Relaxed crystal structures

HoVO3 (Pnma), relaxed in r2SCAN+U:
{"group": "Pnma", "cell": {"a": 5.669, "b": 7.504, "c": 5.237}, "sites": [["Ho", "4c", 0.073, 0.25, 0.4794], ["V", "4a", 0, 0, 0], ["O", "4c", 0.4544, 0.25, 0.618], ["O", "8d", 0.1881, 0.5584, 0.6935]]}

KV4O5 (P1), relaxed in r2SCAN+U:
{"group": "P1", "cell": {"a": 3.089, "b": 5.298, "c": 13.605, "alpha": 82.26, "beta": 89.62, "gamma": 89.09}, "sites": [["K", "1a", 0, 0, 0], ["K", "1a", 0.4935, 0.4986, 0.997], ["V", "1a", 0.0005, 0.4703, 0.5947], ["V", "1a", 0.0072, 0.2035, 0.4102], ["V", "1a", 0.5018, 0.9699, 0.5937], ["V", "1a", 0.5095, 0.7031, 0.4092], ["V", "1a", 0.514, 0.238, 0.7786], ["V", "1a", 0.5205, 0.4261, 0.2229], ["V", "1a", 0.9921, 0.7476, 0.7804], ["V", "1a", 0.9942, 0.9351, 0.226], ["O", "1a", 0.001, 0.399, 0.8517], ["O", "1a", 0.0033, 0.1, 0.6849], ["O", "1a", 0.0045, 0.2988, 0.146], ["O", "1a", 0.0049, 0.8352, 0.5021], ["O", "1a", 0.0188, 0.5622, 0.3179], ["O", "1a", 0.4916, 0.611, 0.6867], ["O", "1a", 0.5046, 0.3378, 0.5027], ["O", "1a", 0.5056, 0.0735, 0.3197], ["O", "1a", 0.5059, 0.8745, 0.8574], ["O", "1a", 0.5065, 0.774, 0.1512]]}

NaV4O5 (P1), relaxed in r2SCAN+U:
{"group": "P1", "cell": {"a": 3.105, "b": 5.197, "c": 12.959, "alpha": 82.45, "beta": 89.81, "gamma": 88.36}, "sites": [["Na", "1a", 0, 0, 0], ["Na", "1a", 0.4992, 0.5017, 0.0051], ["V", "1a", 0.0072, 0.0608, 0.7839], ["V", "1a", 0.0184, 0.2554, 0.2043], ["V", "1a", 0.4617, 0.5707, 0.7911], ["V", "1a", 0.4759, 0.7678, 0.2098], ["V", "1a", 0.4833, 0.2988, 0.5969], ["V", "1a", 0.4917, 0.0445, 0.4045], ["V", "1a", 0.9922, 0.7833, 0.5901], ["V", "1a", 0.9998, 0.5284, 0.3981], ["O", "1a", 0.4912, 0.919, 0.6856], ["O", "1a", 0.4949, 0.6606, 0.4923], ["O", "1a", 0.5008, 0.2082, 0.8658], ["O", "1a", 0.5095, 0.1268, 0.1242], ["O", "1a", 0.5102, 0.3969, 0.3017], ["O", "1a", 0.9721, 0.432, 0.692], ["O", "1a", 0.9742, 0.699, 0.8711], ["O", "1a", 0.9825, 0.6213, 0.1294], ["O", "1a", 0.9886, 0.1671, 0.5014], ["O", "1a", 0.9929, 0.907, 0.3082]]}

KScV3O5 (Pm), relaxed in r2SCAN+U:
{"group": "Pm", "cell": {"a": 5.403, "b": 3.166, "c": 13.519, "beta": 97.46}, "sites": [["K", "1a", 0.6187, 0, 0.856], ["K", "1b", 0.1035, 0.5, 0.8411], ["Sc", "1a", 0.345, 0, 0.0678], ["V", "1b", 0.8508, 0.5, 0.0754], ["V", "1a", 0.0823, 0, 0.2563], ["V", "1b", 0.5807, 0.5, 0.2556], ["V", "1a", 0.8025, 0, 0.4349], ["V", "1b", 0.3049, 0.5, 0.4349], ["Sc", "1a", 0.5386, 0, 0.6248], ["V", "1b", 0.0346, 0.5, 0.6132], ["O", "1a", -0.0052, 0, -0.0055], ["O", "1b", 0.4815, 0.5, -0.0067], ["O", "1a", 0.7122, 0, 0.1686], ["O", "1b", 0.2191, 0.5, 0.1664], ["O", "1a", 0.4429, 0, 0.3449], ["O", "1b", 0.9422, 0.5, 0.3449], ["O", "1a", 0.1739, 0, 0.521], ["O", "1b", 0.6645, 0.5, 0.5241], ["O", "1a", 0.8924, 0, 0.695], ["O", "1b", 0.403, 0.5, 0.699]]}

KScV3O5 (R3m), relaxed in r2SCAN+U:
{"group": "R3m", "cell": {"a": 3.158, "c": 39.75}, "sites": [["K", "3a", 0, 0, 0.6149], ["Sc", "3a", 0, 0, 0.3602], ["V", "3a", 0, 0, 0.0904], ["V", "3a", 0, 0, 0.8154], ["V", "3a", 0, 0, 0.541], ["O", "3a", 0, 0, 0.0007], ["O", "3a", 0, 0, 0.7253], ["O", "3a", 0, 0, 0.4509], ["O", "3a", 0, 0, 0.1759], ["O", "3a", 0, 0, 0.9002]]}

NaScV3O5 (Pmc21), relaxed in r2SCAN+U:
{"group": "Pmc2_1", "cell": {"a": 3.139, "b": 5.34, "c": 25.649}, "sites": [["Na", "2a", 0, 0.831, 0.431], ["Na", "2b", 0.5, 0.3425, 0.4375], ["Sc", "2a", 0, 0.1571, 0.0395], ["Sc", "2a", 0, 0.1732, 0.3338], ["V", "2b", 0.5, 0.6581, 0.0457], ["V", "2a", 0, 0.834, 0.1396], ["V", "2b", 0.5, 0.3301, 0.1396], ["V", "2a", 0, 0.4957, 0.2341], ["V", "2b", 0.5, 0.999, 0.2344], ["V", "2b", 0.5, 0.6707, 0.3289], ["O", "2a", 0, 0.8257, 0.0017], ["O", "2b", 0.5, 0.3187, 0], ["O", "2a", 0, 0.4897, 0.0943], ["O", "2b", 0.5, 0.9996, 0.0924], ["O", "2a", 0, 0.1643, 0.1872], ["O", "2b", 0.5, 0.6648, 0.1872], ["O", "2a", 0, 0.839, 0.2803], ["O", "2b", 0.5, 0.3305, 0.2818], ["O", "2a", 0, 0.5023, 0.3725], ["O", "2b", 0.5, 0.0113, 0.3733]]}

KScV3O5 (Pm), relaxed in HSE06:
{"group": "Pm", "cell": {"a": 5.429, "b": 3.169, "c": 13.36, "beta": 97.77}, "sites": [["K", "1a", 0.6187, 0, 0.856], ["K", "1b", 0.1027, 0.5, 0.8386], ["Sc", "1a", 0.344, 0, 0.0688], ["V", "1b", 0.8521, 0.5, 0.0773], ["V", "1a", 0.0747, 0, 0.2566], ["V", "1b", 0.58, 0.5, 0.2588], ["V", "1a", 0.8066, 0, 0.4319], ["V", "1b", 0.3019, 0.5, 0.4289], ["Sc", "1a", 0.5356, 0, 0.621], ["V", "1b", 0.0294, 0.5, 0.6085], ["O", "1a", -0.0053, 0, -0.0044], ["O", "1b", 0.4813, 0.5, -0.0054], ["O", "1a", 0.7084, 0, 0.1691], ["O", "1b", 0.2206, 0.5, 0.1686], ["O", "1a", 0.4409, 0, 0.3434], ["O", "1b", 0.9404, 0.5, 0.3436], ["O", "1a", 0.1742, 0, 0.5177], ["O", "1b", 0.6595, 0.5, 0.5188], ["O", "1a", 0.8888, 0, 0.691], ["O", "1b", 0.3997, 0.5, 0.6947]]}

NaScV3O5 (P2/m), relaxed in r2SCAN+U:
{"group": "P2/m", "cell": {"a": 5.353, "b": 3.147, "c": 12.816, "beta": 98.4}, "sites": [["Na", "1g", 0.5, 0, 0.5], ["Na", "1f", 0, 0.5, 0.5], ["Sc", "2m", 0.0964, 0, 0.2962], ["V", "2m", 0.7022, 0, 0.0953], ["V", "2n", 0.1994, 0.5, 0.0956], ["V", "2n", 0.5944, 0.5, 0.2869], ["O", "1a", 0, 0, 0], ["O", "1e", 0.5, 0.5, 0], ["O", "2m", 0.3913, 0, 0.1878], ["O", "2n", 0.901, 0.5, 0.1909], ["O", "2m", 0.7933, 0, 0.3738], ["O", "2n", 0.2848, 0.5, 0.3756]]}

NaScV3O5 (P2/m), relaxed in r2SCAN+U:
{"group": "P2/m", "cell": {"a": 5.433, "b": 3.156, "c": 24.979, "beta": 94.06}, "sites": [["Na", "2m", 0.7906, 0, 0.3909], ["Na", "2n", 0.3042, 0.5, 0.3922], ["Sc", "1g", 0.5, 0, 0.5], ["Sc", "1f", 0, 0.5, 0.5], ["Sc", "2m", 0.0984, 0, 0.2886], ["V", "1a", 0, 0, 0], ["V", "1e", 0.5, 0.5, 0], ["V", "2m", 0.6984, 0, 0.0939], ["V", "2n", 0.1981, 0.5, 0.0937], ["V", "2m", 0.3989, 0, 0.188], ["V", "2n", 0.8946, 0.5, 0.1866], ["V", "2n", 0.5934, 0.5, 0.2836], ["O", "2m", 0.3495, 0, 0.0469], ["O", "2n", 0.8487, 0.5, 0.0469], ["O", "2m", 0.0491, 0, 0.1405], ["O", "2n", 0.5456, 0.5, 0.1407], ["O", "2m", 0.752, 0, 0.2344], ["O", "2n", 0.2387, 0.5, 0.2349], ["O", "2m", 0.4391, 0, 0.3276], ["O", "2n", 0.9495, 0.5, 0.3284], ["O", "2m", 0.1522, 0, 0.4556], ["O", "2n", 0.6519, 0.5, 0.4556]]}

KScV3O5 (P2/m), relaxed in r2SCAN+U:
{"group": "P2/m", "cell": {"a": 5.425, "b": 3.145, "c": 26.986, "beta": 94.23}, "sites": [["K", "2m", 0.7864, 0, 0.3848], ["K", "2n", 0.2942, 0.5, 0.3863], ["Sc", "1g", 0.5, 0, 0.5], ["Sc", "1f", 0, 0.5, 0.5], ["Sc", "2m", 0.0849, 0, 0.2755], ["V", "1a", 0, 0, 0], ["V", "1e", 0.5, 0.5, 0], ["V", "2m", 0.6923, 0, 0.0908], ["V", "2n", 0.1926, 0.5, 0.0902], ["V", "2m", 0.3872, 0, 0.1824], ["V", "2n", 0.8825, 0.5, 0.1797], ["V", "2n", 0.5783, 0.5, 0.2734], ["O", "2m", 0.347, 0, 0.0452], ["O", "2n", 0.8455, 0.5, 0.0453], ["O", "2m", 0.0421, 0, 0.1355], ["O", "2n", 0.5356, 0.5, 0.1359], ["O", "2m", 0.7411, 0, 0.2255], ["O", "2n", 0.228, 0.5, 0.2258], ["O", "2m", 0.4238, 0, 0.3127], ["O", "2n", 0.9378, 0.5, 0.3126], ["O", "2m", 0.1513, 0, 0.4588], ["O", "2n", 0.6515, 0.5, 0.4588]]}

KScV3O5 (P2/m), relaxed in r2SCAN+U:
{"group": "P2/m", "cell": {"a": 5.444, "b": 3.181, "c": 13.331, "beta": 98.06}, "sites": [["K", "1g", 0.5, 0, 0.5], ["K", "1f", 0, 0.5, 0.5], ["Sc", "2m", 0.0912, 0, 0.2773], ["V", "2m", 0.6936, 0, 0.0886], ["V", "2n", 0.197, 0.5, 0.0865], ["V", "2n", 0.5922, 0.5, 0.27], ["O", "1a", 0, 0, 0], ["O", "1e", 0.5, 0.5, 0], ["O", "2m", 0.3865, 0, 0.1762], ["O", "2n", 0.8979, 0.5, 0.1767], ["O", "2m", 0.7893, 0, 0.351], ["O", "2n", 0.2774, 0.5, 0.352]]}

KScV3O5 (Pm), relaxed in r2SCAN+U:
{"group": "Pm", "cell": {"a": 5.427, "b": 3.166, "c": 26.679, "beta": 89.82}, "sites": [["K", "1a", 0.663, 0, 0.382], ["K", "1b", 0.1723, 0.5, 0.3835], ["K", "1a", -0.0005, 0, 0.6106], ["K", "1b", 0.5018, 0.5, 0.6165], ["Sc", "1a", 0.3351, 0, 0.4986], ["Sc", "1b", 0.8337, 0.5, 0.4979], ["Sc", "1a", 0.0023, 0, 0.2727], ["Sc", "1a", 0.998, 0, 0.7258], ["V", "1a", 0.0023, 0, -0.0019], ["V", "1b", 0.5029, 0.5, 0.0017], ["V", "1a", 0.6688, 0, 0.0903], ["V", "1b", 0.1666, 0.5, 0.0875], ["V", "1a", 0.3448, 0, 0.9095], ["V", "1b", 0.8373, 0.5, 0.9117], ["V", "1a", 0.33, 0, 0.1784], ["V", "1b", 0.8316, 0.5, 0.1782], ["V", "1a", 0.6674, 0, 0.8186], ["V", "1b", 0.161, 0.5, 0.8233], ["V", "1b", 0.5006, 0.5, 0.2689], ["V", "1b", 0.4976, 0.5, 0.7315], ["O", "1a", 0.3346, 0, 0.0446], ["O", "1b", 0.8356, 0.5, 0.0444], ["O", "1a", 0.6664, 0, 0.956], ["O", "1b", 0.1754, 0.5, 0.9549], ["O", "1a", 0.002, 0, 0.1334], ["O", "1b", 0.4975, 0.5, 0.1339], ["O", "1a", 0.9961, 0, 0.8675], ["O", "1b", 0.5084, 0.5, 0.8644], ["O", "1a", 0.6718, 0, 0.2219], ["O", "1b", 0.1617, 0.5, 0.2232], ["O", "1a", 0.3214, 0, 0.7781], ["O", "1b", 0.8404, 0.5, 0.7757], ["O", "1a", 0.3297, 0, 0.3091], ["O", "1b", 0.8419, 0.5, 0.3101], ["O", "1a", 0.6674, 0, 0.6903], ["O", "1b", 0.1594, 0.5, 0.6885], ["O", "1a", 0.0013, 0, 0.4569], ["O", "1b", 0.5014, 0.5, 0.4571], ["O", "1a", 0.6673, 0, 0.5399], ["O", "1b", 0.1674, 0.5, 0.5398]]}
